Relaxed surfaces of SCs2 (P63/mmc)

Miller indices refer to the conventional cell with roughly a = 5.0 Å, c = 13.2 Å. A slab's termination, or an adsorbate's site, needn't be the most stable one. Unless it was free, the lattice is the bulk crystal's, which may come from another functional.

A (0001) slab (4 Cs and 2 S atoms), relaxed in r2SCAN+rVV10:
6
Lattice="5.171 0 0 -2.5855 4.4782 0 0 0 25.5086" pbc="T T F"
Cs 0 2.985 8.161
S 2.585 1.493 9.924
Cs 0 2.985 11.629
Cs 2.585 1.493 13.88
S 0 2.985 15.585
Cs 2.585 1.493 17.348
